Relaxed structures from a DFT study of the Si vacancy at the Si core of the Frank partial of vacancy type in SiC (P63mc)

They can include metastable forms and reference structures, such as a clean host or a free molecule. Learned potentials proposed many of the starting structures, and made any amorphous part.

The defect in the perfect supercell (C384Si383, charge -1, net moment 1 μB), relaxed in r2SCAN:
767
Lattice="15.992 -20.1532 0 15.992 20.1532 0 0 0 12.3107" pbc="T T T"
Si 17.748 -17.68 0.002
C 17.748 -15.766 0.005
Si 15.989 -15.124 0.014
C 10.663 -13.229 0.007
C 15.991 -13.231 0.009
C 21.324 -13.22 0.003
Si 14.216 -12.601 0.008
Si 19.544 -12.598 0.003
C 8.884 -10.702 0
C 14.214 -10.704 0.004
C 19.545 -10.701 0.003
Si 10.661 -10.079 0.001
Si 15.991 -10.081 0.004
Si 21.322 -10.077 0.002
C 15.991 -8.19 0.002
C 21.323 -8.188 0.002
Si 12.435 -7.559 0
Si 17.768 -7.559 0.002
Si 23.101 -7.556 0.002
C 17.768 -5.663 0.002
C 23.102 -5.662 0.004
Si 15.99 -5.04 0.001
Si 21.325 -5.039 0.003
Si 26.661 -5.035 0.003
C 15.99 -3.151 0
C 21.326 -3.15 0.004
C 26.663 -3.148 0.007
Si 19.549 -2.52 0.003
Si 24.889 -2.519 0.007
C 19.551 -0.626 0.003
C 24.894 -0.624 0.01
Si 15.991 -0.003 -0.001
Si 21.331 -0.003 0.006
Si 26.68 0 0.015
C 15.992 1.885 -0.001
C 21.327 1.886 0.006
C 26.661 1.888 0.017
Si 17.77 2.516 0.002
Si 23.106 2.517 0.01
Si 28.44 2.514 0.02
C 17.769 4.41 0.001
C 23.102 4.412 0.008
C 28.432 4.41 0.016
Si 15.992 5.035 -0.001
Si 21.326 5.035 0.004
Si 26.658 5.034 0.012
C 21.324 6.924 0.001
Si 8.883 7.558 -0.001
Si 24.878 7.555 0.004
C 8.885 9.453 0
Si 10.662 10.077 -0.001
C 10.663 11.966 0
C 12.442 14.494 -0.001
Si 14.271 17.685 0.011
C 15.964 -18.45 0.069
C 30.383 -0.524 0.084
C 31.771 0.159 0.374
C 0.737 -0.523 1.422
Si 18.648 -15.128 1.538
C 13.327 -13.231 1.548
C 18.654 -13.233 1.54
Si 11.551 -12.599 1.546
Si 16.879 -12.601 1.546
C 11.549 -10.703 1.541
C 16.88 -10.703 1.543
C 22.212 -10.698 1.541
Si 7.994 -10.076 1.537
Si 13.326 -10.08 1.542
Si 18.656 -10.079 1.542
C 7.991 -8.187 1.533
C 13.325 -8.19 1.539
C 18.657 -8.189 1.541
C 23.989 -8.187 1.54
Si 9.767 -7.556 1.535
Si 15.101 -7.559 1.54
Si 20.434 -7.557 1.541
Si 25.767 -7.555 1.539
C 9.764 -5.661 1.533
C 15.101 -5.664 1.539
C 20.435 -5.662 1.542
C 25.768 -5.661 1.541
Si 7.982 -5.034 1.528
Si 13.322 -5.04 1.537
Si 18.658 -5.04 1.541
Si 23.993 -5.038 1.542
C 13.322 -3.151 1.535
C 18.659 -3.151 1.541
C 2.63 -3.116 1.503
C 7.976 -3.145 1.523
C 23.994 -3.149 1.545
C 29.332 -3.128 1.535
Si 6.188 -2.513 1.511
Si 11.542 -2.52 1.531
Si 16.881 -2.521 1.539
Si 22.218 -2.52 1.544
Si 27.556 -2.515 1.545
C 6.17 -0.619 1.497
C 11.543 -0.625 1.53
C 16.882 -0.626 1.538
C 22.22 -0.625 1.545
Si 2.58 0.02 1.461
Si 7.963 -0.001 1.516
Si 13.322 -0.003 1.534
Si 18.661 -0.003 1.541
Si 24.002 -0.002 1.548
C 2.656 1.897 1.538
C 7.986 1.887 1.53
C 13.324 1.886 1.536
C 18.66 1.886 1.541
C 23.994 1.886 1.55
Si 4.43 2.521 1.527
Si 9.764 2.516 1.533
Si 15.102 2.516 1.538
Si 20.438 2.516 1.544
C 4.438 4.417 1.534
C 9.77 4.412 1.536
C 15.102 4.411 1.538
C 20.436 4.411 1.543
Si 7.992 5.036 1.535
Si 13.325 5.035 1.536
Si 18.659 5.035 1.54
Si 23.992 5.035 1.547
C 7.995 6.927 1.538
C 13.326 6.924 1.536
C 18.658 6.923 1.537
C 23.989 6.925 1.543
Si 6.218 7.56 1.54
Si 11.549 7.557 1.537
Si 16.881 7.555 1.536
Si 22.212 7.556 1.539
C 16.881 9.448 1.534
C 11.55 9.451 1.537
C 22.21 9.451 1.535
Si 7.997 10.078 1.539
Si 13.327 10.077 1.536
Si 18.656 10.077 1.533
C 13.327 11.964 1.535
C 18.654 11.965 1.528
Si 15.104 12.6 1.53
Si 20.426 12.604 1.528
C 15.105 14.491 1.523
C 20.419 14.502 1.523
Si 13.336 15.129 1.531
Si 18.637 15.137 1.514
Si 16.833 17.685 1.474
Si 15.1 -17.649 1.57
C 15.105 -15.748 1.552
Si 13.329 -15.122 1.554
C 27.559 -0.622 1.555
Si 29.337 0.017 1.578
C 29.314 1.897 1.571
Si 25.773 2.517 1.555
C 25.768 4.412 1.552
Si 3.525 -2.51 3.042
C 3.494 -0.617 3.017
Si 5.289 0.001 3.041
C 15.99 17.025 3.047
C 15.986 -18.257 3.11
Si 17.764 -17.635 3.083
C 17.767 -15.74 3.084
Si 15.991 -15.122 3.091
C 10.661 -13.228 3.085
C 15.991 -13.23 3.086
C 21.321 -13.226 3.077
Si 14.215 -12.6 3.086
Si 19.543 -12.6 3.079
C 8.883 -10.702 3.076
C 14.214 -10.703 3.082
C 19.545 -10.702 3.079
Si 10.66 -10.078 3.079
Si 15.991 -10.08 3.082
Si 21.322 -10.077 3.079
C 10.658 -8.189 3.075
C 15.991 -8.19 3.079
C 21.323 -8.188 3.08
Si 7.101 -7.554 3.071
Si 12.435 -7.558 3.077
Si 17.768 -7.559 3.08
Si 23.101 -7.556 3.079
C 7.098 -5.66 3.067
C 12.433 -5.663 3.075
C 17.768 -5.663 3.08
C 23.102 -5.661 3.081
Si 5.317 -5.032 3.062
Si 10.653 -5.038 3.071
Si 15.99 -5.04 3.078
Si 21.325 -5.039 3.081
Si 26.659 -5.035 3.079
C 15.99 -3.151 3.077
C 5.31 -3.144 3.055
C 10.651 -3.15 3.068
C 21.327 -3.15 3.083
C 26.661 -3.147 3.084
Si 8.869 -2.518 3.062
Si 14.212 -2.521 3.074
Si 19.549 -2.52 3.081
Si 24.886 -2.519 3.085
C 8.866 -0.624 3.056
C 14.213 -0.626 3.073
C 19.551 -0.626 3.081
C 24.888 -0.624 3.09
C 30.198 -0.617 3.117
Si 10.647 -0.003 3.065
Si 15.992 -0.003 3.076
Si 21.332 -0.003 3.084
Si 26.669 -0.001 3.097
Si 31.961 0.015 3.094
C 5.318 1.89 3.066
C 10.656 1.886 3.071
C 15.992 1.885 3.077
C 21.328 1.886 3.084
C 26.658 1.888 3.098
Si 7.096 2.517 3.069
Si 12.433 2.516 3.074
Si 17.77 2.516 3.079
Si 23.107 2.516 3.089
Si 28.433 2.521 3.107
C 7.103 4.413 3.073
C 12.436 4.411 3.075
C 17.769 4.41 3.079
C 23.103 4.411 3.086
C 28.431 4.415 3.097
Si 5.325 5.037 3.074
Si 10.658 5.036 3.074
Si 15.992 5.035 3.076
Si 21.326 5.035 3.082
Si 26.657 5.036 3.091
C 10.661 6.925 3.075
C 15.992 6.922 3.075
C 21.324 6.924 3.078
Si 8.884 7.558 3.076
Si 14.215 7.556 3.075
Si 19.547 7.556 3.076
Si 24.877 7.556 3.081
C 19.546 9.45 3.071
C 8.885 9.453 3.077
C 14.215 9.45 3.074
Si 10.662 10.078 3.076
Si 15.992 10.075 3.071
Si 21.321 10.077 3.072
C 10.663 11.966 3.077
C 15.992 11.962 3.068
C 21.318 11.967 3.067
Si 12.441 12.601 3.073
Si 17.766 12.601 3.065
C 12.443 14.497 3.072
C 17.764 14.497 3.059
Si 15.99 15.129 3.055
Si 14.214 17.644 3.085
C 15.105 -15.741 4.635
Si 13.33 -15.119 4.635
Si 18.655 -15.117 4.62
C 13.327 -13.228 4.627
C 18.657 -13.227 4.62
Si 11.551 -12.598 4.624
Si 16.879 -12.6 4.625
C 11.549 -10.702 4.619
C 16.88 -10.703 4.621
C 22.211 -10.7 4.617
Si 7.995 -10.078 4.614
Si 13.326 -10.08 4.62
Si 18.657 -10.079 4.619
C 7.993 -8.189 4.61
C 13.325 -8.19 4.617
C 18.657 -8.189 4.618
C 23.989 -8.187 4.617
Si 9.769 -7.558 4.613
Si 15.101 -7.559 4.618
Si 20.434 -7.557 4.619
Si 25.767 -7.555 4.617
C 9.767 -5.663 4.61
C 15.101 -5.664 4.617
C 20.435 -5.662 4.62
C 25.768 -5.661 4.619
Si 7.987 -5.037 4.606
Si 13.322 -5.04 4.614
Si 18.658 -5.04 4.619
Si 23.993 -5.037 4.621
C 2.659 -3.15 4.592
C 13.322 -3.151 4.612
C 18.659 -3.151 4.619
C 7.985 -3.149 4.601
C 23.995 -3.149 4.624
C 29.322 -3.15 4.623
Si 6.203 -2.517 4.594
Si 11.542 -2.52 4.608
Si 16.881 -2.521 4.617
Si 22.218 -2.52 4.623
Si 27.55 -2.519 4.628
C 0.883 -0.625 4.622
C 6.199 -0.622 4.582
C 11.542 -0.625 4.605
C 16.882 -0.626 4.616
C 22.222 -0.625 4.625
C 27.55 -0.625 4.641
Si 2.654 -0.001 4.592
Si 7.978 -0.001 4.596
Si 13.321 -0.003 4.61
Si 18.661 -0.003 4.619
Si 24.003 -0.002 4.631
C 2.663 1.889 4.615
C 7.989 1.888 4.606
C 13.324 1.886 4.612
C 18.66 1.885 4.619
C 23.995 1.886 4.63
C 29.323 1.888 4.646
Si 4.436 2.518 4.611
Si 9.766 2.517 4.609
Si 15.102 2.516 4.615
Si 20.439 2.516 4.622
Si 25.774 2.515 4.637
C 4.441 4.415 4.614
C 9.77 4.412 4.612
C 15.102 4.41 4.615
C 20.436 4.411 4.621
C 25.769 4.411 4.631
Si 7.992 5.037 4.612
Si 13.325 5.035 4.614
Si 18.659 5.034 4.617
Si 23.992 5.035 4.626
C 7.995 6.927 4.614
C 13.326 6.923 4.613
C 18.658 6.922 4.614
C 23.989 6.924 4.62
Si 6.217 7.558 4.616
Si 11.549 7.557 4.614
Si 16.881 7.554 4.613
Si 22.212 7.556 4.617
C 16.881 9.446 4.609
C 11.55 9.451 4.615
C 22.21 9.45 4.612
Si 7.996 10.077 4.616
Si 13.327 10.076 4.613
Si 18.657 10.075 4.609
C 13.327 11.964 4.612
C 18.656 11.962 4.604
Si 15.105 12.597 4.605
Si 20.431 12.597 4.607
C 15.105 14.49 4.596
C 20.43 14.49 4.603
Si 13.33 15.117 4.614
Si 18.651 15.117 4.599
Si 16.875 17.634 4.598
Si 15.108 -17.637 4.652
Si 29.327 -0.001 4.658
Si 7.104 -7.558 6.149
C 7.104 -5.664 6.145
Si 5.325 -5.039 6.142
Si 10.655 -5.04 6.15
C 5.327 -3.152 6.136
C 10.655 -3.151 6.146
Si 3.547 -2.521 6.133
Si 8.874 -2.519 6.141
C 3.559 -0.626 6.117
C 8.876 -0.624 6.136
Si 5.325 -0.001 6.132
Si 10.652 -0.002 6.144
C 5.329 1.89 6.146
C 10.657 1.887 6.148
Si 7.102 2.519 6.148
C 19.546 9.448 6.149
Si 15.992 10.07 6.147
C 15.992 11.953 6.142
C 21.321 11.961 6.146
Si 17.767 12.591 6.144
C 17.768 14.482 6.137
Si 15.99 15.105 6.139
C 15.994 16.988 6.13
C 16.001 -18.273 6.186
Si 17.773 -17.639 6.164
C 17.771 -15.74 6.159
Si 15.993 -15.123 6.174
C 10.663 -13.23 6.163
C 15.992 -13.23 6.165
C 21.323 -13.225 6.155
Si 14.216 -12.6 6.165
Si 19.545 -12.595 6.158
C 8.884 -10.703 6.154
C 14.214 -10.703 6.16
C 19.546 -10.699 6.158
Si 10.66 -10.079 6.157
Si 15.991 -10.08 6.16
Si 21.323 -10.076 6.156
C 10.659 -8.19 6.153
C 15.991 -8.19 6.157
C 21.323 -8.187 6.157
Si 12.435 -7.559 6.155
Si 17.768 -7.559 6.157
Si 23.101 -7.556 6.157
C 12.434 -5.664 6.153
C 17.768 -5.663 6.157
C 23.102 -5.661 6.16
Si 15.99 -5.04 6.156
Si 21.326 -5.039 6.159
Si 26.659 -5.036 6.159
C 15.99 -3.151 6.155
C 21.327 -3.15 6.161
C 26.66 -3.148 6.167
Si 14.211 -2.521 6.152
Si 19.55 -2.52 6.159
Si 24.887 -2.519 6.166
C 14.212 -0.626 6.151
C 19.552 -0.626 6.159
C 24.895 -0.624 6.174
C 30.225 -0.63 6.189
Si 0.016 -0.012 6.202
Si 15.991 -0.003 6.154
Si 21.332 -0.003 6.164
Si 26.681 -0.003 6.188
C 15.992 1.885 6.154
C 21.328 1.886 6.163
C 26.665 1.885 6.178
Si 12.434 2.517 6.151
Si 17.77 2.516 6.157
Si 23.107 2.516 6.168
Si 28.446 2.51 6.189
C 7.107 4.415 6.151
C 12.437 4.411 6.152
C 17.769 4.41 6.156
C 23.103 4.411 6.164
C 28.435 4.409 6.175
Si 5.329 5.038 6.153
Si 10.659 5.036 6.151
Si 15.992 5.034 6.154
Si 21.326 5.035 6.16
Si 26.66 5.033 6.17
C 10.66 6.925 6.152
C 15.992 6.922 6.152
C 21.324 6.923 6.156
Si 8.883 7.557 6.153
Si 14.214 7.555 6.152
Si 19.547 7.554 6.153
Si 24.879 7.555 6.159
C 14.214 9.448 6.152
C 8.884 9.453 6.154
Si 10.661 10.076 6.154
Si 21.322 10.074 6.15
C 10.661 11.964 6.155
Si 12.44 12.596 6.153
C 12.439 14.489 6.153
Si 14.225 17.63 6.165
Si 15.127 -17.665 7.747
C 15.11 -15.752 7.713
Si 13.337 -15.125 7.711
Si 18.658 -15.113 7.695
C 13.329 -13.232 7.704
C 18.658 -13.223 7.697
Si 11.553 -12.6 7.701
Si 16.879 -12.602 7.704
C 11.549 -10.704 7.696
C 16.879 -10.704 7.7
C 22.212 -10.698 7.694
Si 7.995 -10.079 7.693
Si 13.326 -10.08 7.698
Si 18.656 -10.08 7.698
C 7.994 -8.191 7.689
C 13.325 -8.19 7.695
C 18.657 -8.189 7.697
C 23.99 -8.187 7.695
Si 9.769 -7.559 7.691
Si 15.101 -7.56 7.696
Si 20.434 -7.558 7.696
Si 25.768 -7.555 7.695
C 9.769 -5.664 7.689
C 15.101 -5.664 7.695
C 20.435 -5.662 7.697
C 25.769 -5.661 7.699
Si 7.99 -5.039 7.685
Si 13.322 -5.04 7.692
Si 18.657 -5.04 7.696
Si 23.994 -5.037 7.7
C 2.669 -3.167 7.669
C 7.991 -3.151 7.681
C 13.322 -3.151 7.69
C 18.658 -3.151 7.697
C 29.325 -3.152 7.7
C 23.996 -3.149 7.704
Si 6.211 -2.518 7.677
Si 11.542 -2.52 7.687
Si 16.88 -2.521 7.694
Si 22.22 -2.52 7.701
Si 27.56 -2.519 7.708
C 0.93 -0.663 7.717
C 6.22 -0.622 7.67
C 11.543 -0.625 7.686
C 16.881 -0.626 7.693
C 22.224 -0.625 7.704
C 27.588 -0.626 7.73
Si 2.678 -0.013 7.67
Si 7.99 -0.001 7.678
Si 13.321 -0.003 7.689
Si 18.66 -0.003 7.697
Si 24.008 -0.003 7.712
C 2.67 1.887 7.694
C 7.994 1.889 7.685
C 13.324 1.886 7.691
C 18.659 1.886 7.697
C 23.997 1.886 7.708
C 29.338 1.879 7.726
Si 4.44 2.52 7.689
Si 9.768 2.518 7.688
Si 15.102 2.516 7.693
Si 20.438 2.516 7.7
Si 25.777 2.514 7.715
C 4.444 4.419 7.692
C 9.772 4.413 7.69
C 15.103 4.41 7.693
C 20.436 4.411 7.698
C 25.77 4.41 7.708
Si 7.995 5.038 7.69
Si 13.325 5.035 7.691
Si 18.659 5.034 7.695
Si 23.994 5.034 7.703
C 7.996 6.928 7.692
C 13.325 6.923 7.691
C 18.658 6.922 7.692
C 23.99 6.924 7.698
Si 6.219 7.561 7.693
Si 11.548 7.555 7.692
Si 16.88 7.553 7.691
Si 22.213 7.555 7.695
C 11.547 9.448 7.692
C 16.88 9.446 7.688
C 22.211 9.449 7.691
Si 7.996 10.078 7.694
Si 13.324 10.072 7.691
Si 18.657 10.071 7.687
C 13.322 11.956 7.691
C 18.657 11.955 7.682
Si 15.099 12.58 7.678
Si 20.432 12.592 7.685
C 15.095 14.456 7.665
C 20.434 14.482 7.679
Si 13.335 15.113 7.692
Si 18.656 15.106 7.678
Si 16.881 17.606 7.678
Si 29.396 -0.01 7.763
Si 17.769 -17.624 9.24
C 17.774 -15.728 9.228
C 10.664 -13.23 9.24
C 15.99 -13.236 9.246
C 21.324 -13.219 9.231
Si 14.217 -12.603 9.242
Si 19.544 -12.599 9.238
C 8.884 -10.703 9.233
C 14.214 -10.705 9.238
C 19.545 -10.701 9.237
Si 10.661 -10.08 9.235
Si 15.991 -10.081 9.238
Si 21.322 -10.077 9.235
C 10.659 -8.191 9.232
C 15.991 -8.19 9.235
C 21.323 -8.188 9.235
Si 7.104 -7.558 9.227
Si 12.435 -7.559 9.233
Si 17.768 -7.559 9.235
Si 23.101 -7.557 9.235
C 7.104 -5.665 9.223
C 12.434 -5.664 9.231
C 17.768 -5.663 9.235
C 23.102 -5.662 9.237
Si 5.324 -5.04 9.219
Si 10.655 -5.04 9.228
Si 15.99 -5.041 9.233
Si 21.325 -5.039 9.237
Si 26.663 -5.035 9.239
C 5.326 -3.155 9.211
C 10.655 -3.151 9.226
C 15.99 -3.151 9.233
C 21.326 -3.15 9.238
C 26.667 -3.147 9.247
Si 3.545 -2.516 9.209
Si 8.874 -2.519 9.222
Si 14.211 -2.521 9.23
Si 19.549 -2.521 9.236
Si 24.893 -2.519 9.245
C 3.579 -0.631 9.183
C 8.876 -0.624 9.222
C 14.212 -0.626 9.229
C 19.551 -0.626 9.236
Si 5.326 0.003 9.213
Si 10.652 -0.002 9.226
Si 15.991 -0.003 9.232
Si 21.331 -0.003 9.24
C 5.331 1.896 9.226
C 10.658 1.887 9.227
C 15.991 1.885 9.232
C 21.327 1.886 9.24
Si 7.103 2.521 9.224
Si 12.434 2.517 9.23
Si 17.77 2.516 9.235
Si 23.106 2.516 9.244
C 7.109 4.417 9.228
C 12.437 4.411 9.23
C 17.769 4.41 9.234
C 23.102 4.411 9.241
C 28.438 4.408 9.25
Si 5.332 5.046 9.23
Si 10.659 5.036 9.23
Si 15.992 5.034 9.232
Si 21.326 5.035 9.237
Si 26.662 5.032 9.246
C 10.66 6.925 9.231
C 15.992 6.922 9.23
C 21.324 6.923 9.234
Si 8.883 7.558 9.232
Si 14.214 7.554 9.23
Si 19.547 7.554 9.232
Si 24.879 7.555 9.237
C 14.213 9.447 9.23
C 19.545 9.447 9.228
C 8.884 9.453 9.233
Si 10.662 10.076 9.232
Si 15.991 10.071 9.227
Si 21.321 10.074 9.229
C 10.663 11.965 9.233
C 15.99 11.955 9.223
C 21.321 11.96 9.225
Si 12.442 12.598 9.233
Si 17.769 12.587 9.221
C 12.445 14.495 9.236
C 17.767 14.47 9.21
Si 15.985 15.077 9.203
C 15.969 16.913 9.162
Si 14.247 17.635 9.238
C 16.019 -18.292 9.277
Si 15.996 -15.134 9.252
C 24.906 -0.624 9.252
C 30.334 -0.634 9.31
Si 26.698 -0.004 9.265
C 26.668 1.885 9.254
Si 28.45 2.511 9.257
Si 0.31 -0.094 9.438
Si 2.547 0.103 10.592
C 2.644 -3.152 10.725
Si 18.641 15.124 10.744
Si 16.816 17.654 10.671
Si 15.126 -17.701 10.806
C 15.117 -15.777 10.803
Si 13.34 -15.135 10.79
Si 18.654 -15.129 10.775
C 13.332 -13.238 10.781
C 18.656 -13.232 10.779
Si 11.555 -12.603 10.778
Si 16.88 -12.602 10.78
C 11.551 -10.705 10.774
C 16.88 -10.704 10.777
C 22.212 -10.698 10.773
Si 7.994 -10.078 10.771
Si 13.326 -10.081 10.775
Si 18.656 -10.079 10.775
C 7.992 -8.189 10.768
C 13.325 -8.19 10.773
C 18.657 -8.189 10.774
C 23.989 -8.187 10.773
Si 9.768 -7.558 10.769
Si 15.101 -7.559 10.773
Si 20.434 -7.558 10.774
Si 25.768 -7.555 10.773
C 9.766 -5.663 10.767
C 15.101 -5.664 10.772
C 20.435 -5.663 10.775
C 25.769 -5.662 10.775
Si 7.986 -5.037 10.762
Si 13.322 -5.04 10.77
Si 18.657 -5.04 10.774
Si 23.993 -5.038 10.776
C 13.322 -3.151 10.769
C 18.658 -3.151 10.774
C 7.984 -3.148 10.759
C 23.995 -3.15 10.779
C 29.343 -3.131 10.79
Si 6.2 -2.516 10.752
Si 11.542 -2.52 10.765
Si 16.88 -2.521 10.772
Si 22.219 -2.52 10.777
Si 27.571 -2.514 10.786
C 6.202 -0.621 10.753
C 11.544 -0.625 10.765
C 16.881 -0.626 10.771
C 22.222 -0.625 10.778
C 27.608 -0.621 10.811
Si 7.979 0 10.761
Si 13.322 -0.003 10.768
Si 18.66 -0.003 10.774
Si 24.004 -0.002 10.783
Si 29.423 0.006 10.813
C 7.991 1.89 10.764
C 13.324 1.886 10.769
C 18.659 1.886 10.774
C 23.995 1.887 10.783
C 29.329 1.886 10.796
C 2.695 1.965 10.771
Si 4.449 2.545 10.769
Si 9.766 2.518 10.766
Si 15.102 2.516 10.771
Si 20.438 2.517 10.777
Si 25.776 2.516 10.787
C 4.454 4.436 10.769
C 9.771 4.413 10.769
C 15.103 4.411 10.771
C 20.436 4.411 10.776
C 25.769 4.412 10.784
Si 7.993 5.038 10.769
Si 13.325 5.035 10.77
Si 18.659 5.035 10.773
Si 23.993 5.035 10.78
C 7.995 6.928 10.771
C 13.326 6.923 10.77
C 18.658 6.922 10.771
C 23.989 6.924 10.776
Si 6.218 7.56 10.772
Si 11.549 7.556 10.77
Si 16.88 7.554 10.769
Si 22.212 7.556 10.773
C 11.549 9.45 10.771
C 16.88 9.447 10.767
C 22.21 9.45 10.77
Si 7.997 10.077 10.772
Si 13.326 10.074 10.769
Si 18.656 10.074 10.767
C 13.326 11.96 10.769
C 18.655 11.958 10.763
Si 15.103 12.591 10.764
Si 20.43 12.598 10.762
C 15.103 14.477 10.758
C 20.426 14.487 10.755
Si 13.34 15.127 10.777
C 3.429 -0.598 12.209
C 10.658 -8.19 12.309
Si 7.099 -7.553 12.304
C 7.094 -5.657 12.3
C 12.433 -5.663 12.309
Si 5.31 -5.026 12.291
Si 10.654 -5.039 12.305
C 5.296 -3.135 12.284
C 10.652 -3.15 12.303
Si 3.497 -2.492 12.253
Si 8.87 -2.518 12.298
Si 14.212 -2.521 12.308
C 8.872 -0.624 12.298
C 14.213 -0.626 12.307
Si 5.256 0.007 12.258
Si 10.65 -0.002 12.303
C 5.321 1.894 12.301
C 10.656 1.887 12.305
Si 7.097 2.517 12.304
Si 12.434 2.517 12.307
C 7.106 4.414 12.308
C 12.436 4.411 12.308
Si 5.33 5.045 12.308
Si 10.658 5.036 12.308
C 10.66 6.925 12.309
C 15.992 6.922 12.308
Si 14.215 7.556 12.308
Si 19.546 7.555 12.309
C 14.215 9.449 12.308
C 19.545 9.449 12.306
Si 15.992 10.075 12.306
Si 21.32 10.077 12.307
C 15.992 11.96 12.303
C 21.318 11.966 12.304
Si 12.441 12.599 12.308
Si 17.766 12.6 12.298
C 17.765 14.492 12.29
Si 15.993 15.124 12.285
C 15.992 16.996 12.274
